Relaxed point defects in Sn3Ti2O10 (P-421m)

Each is one defect in a periodic cell, named by the atoms that it adds and removes. Nearby atoms may have rearranged, and its site needn't be the most stable one. Unless it was free, the lattice is the bulk crystal's, which may come from another functional.

One O vacancy (O79Sn24Ti16), relaxed in r2SCAN:
119
Lattice="9.3869 0 0 0 9.3869 0 9.3869 9.3869 15.5526" pbc="T T T"
O 3.265 0.907 0.809
O 7.934 0.904 0.794
Sn 9.363 2.332 0.785
Sn 4.692 2.351 0.804
O 1.411 3.767 0.794
O 6.111 3.8 0.81
O 7.939 5.62 0.809
Sn 4.671 7.028 0.818
Sn 9.382 7.048 0.803
O 1.446 8.465 0.809
O 6.117 8.474 0.829
O 3.227 5.583 0.869
O 3.772 3.247 2.433
O 8.445 3.248 2.387
Sn 7.04 4.698 2.427
O 5.6 6.129 2.435
O 10.276 6.126 2.432
O 3.779 7.953 2.437
O 8.489 7.974 2.423
Sn 2.343 9.392 2.427
Sn 7.061 9.419 2.436
O 5.619 10.845 2.425
O 10.282 10.796 2.384
Sn 2.266 4.622 2.482
Sn 9.696 2.652 3.971
Sn 4.719 7.064 4.032
Sn 9.389 7.06 4.034
Sn 4.703 11.745 4.036
O 6.145 3.813 4.071
O 3.212 5.566 4.079
O 7.947 5.597 4.059
O 6.173 8.521 4.067
O 10.854 8.489 4.07
O 3.249 10.296 4.058
O 8.011 10.352 4.07
Ti 7.21 9.486 5.484
Ti 7.109 4.625 5.57
O 5.624 6.12 5.619
O 10.33 6.072 5.6
O 3.768 7.975 5.613
O 8.479 7.997 5.623
Ti 11.794 9.332 5.571
O 5.648 10.823 5.621
O 10.366 10.851 5.608
O 3.728 12.683 5.598
O 8.507 12.712 5.607
Ti 11.934 4.837 5.734
O 7.96 5.614 7.035
O 6.156 8.49 7.041
O 10.846 8.481 7.025
O 7.988 10.318 7.037
O 12.671 10.288 7.033
Ti 9.429 11.625 7.02
O 6.153 13.175 7.027
O 10.873 13.209 7.038
O 12.69 5.632 7.113
Ti 9.354 6.916 7.06
Ti 4.881 7.074 7.077
Ti 4.676 11.607 7.063
O 5.615 6.147 8.527
O 10.285 6.129 8.521
O 8.481 7.948 8.506
O 13.178 7.955 8.521
Ti 7.05 9.278 8.495
Ti 11.722 9.252 8.49
O 5.6 10.831 8.51
O 10.304 10.835 8.515
O 13.163 12.633 8.524
O 8.481 12.651 8.522
Ti 7.042 13.933 8.495
Ti 11.698 13.932 8.545
O 6.123 8.469 9.924
O 10.808 8.458 9.931
O 7.978 10.323 9.937
O 12.675 10.324 9.941
O 6.111 13.153 9.932
O 7.979 15.021 9.941
Ti 9.339 6.972 9.975
Ti 14.011 6.974 9.974
Ti 9.329 11.667 9.958
Ti 14.027 11.67 9.975
O 10.798 13.146 9.965
O 12.666 15.015 9.959
O 8.491 7.944 11.487
O 13.183 7.943 11.49
Sn 7.034 9.385 11.528
Sn 11.73 9.393 11.526
O 10.278 10.837 11.487
O 14.978 10.842 11.492
O 8.483 12.633 11.484
O 13.181 12.635 11.492
Sn 7.036 14.086 11.526
O 10.284 15.533 11.494
O 14.974 15.536 11.492
Sn 11.732 14.082 11.556
O 10.827 8.475 13.132
O 15.507 8.474 13.133
O 7.94 10.294 13.135
O 12.646 10.299 13.134
Sn 9.377 11.737 13.115
Sn 14.078 11.742 13.125
O 10.818 13.172 13.15
O 15.507 13.181 13.133
O 7.944 15.001 13.134
Sn 9.382 16.437 13.124
Sn 14.073 16.431 13.127
O 12.64 14.996 13.152
O 10.285 10.814 14.728
O 14.985 10.828 14.741
O 13.165 12.648 14.746
O 17.845 12.642 14.729
O 10.291 15.522 14.743
O 14.974 15.516 14.75
O 17.858 17.342 14.742
Sn 11.732 9.39 14.751
Sn 16.404 9.375 14.754
Sn 11.732 14.089 14.776
Sn 16.42 14.089 14.751
O 13.16 17.331 14.75
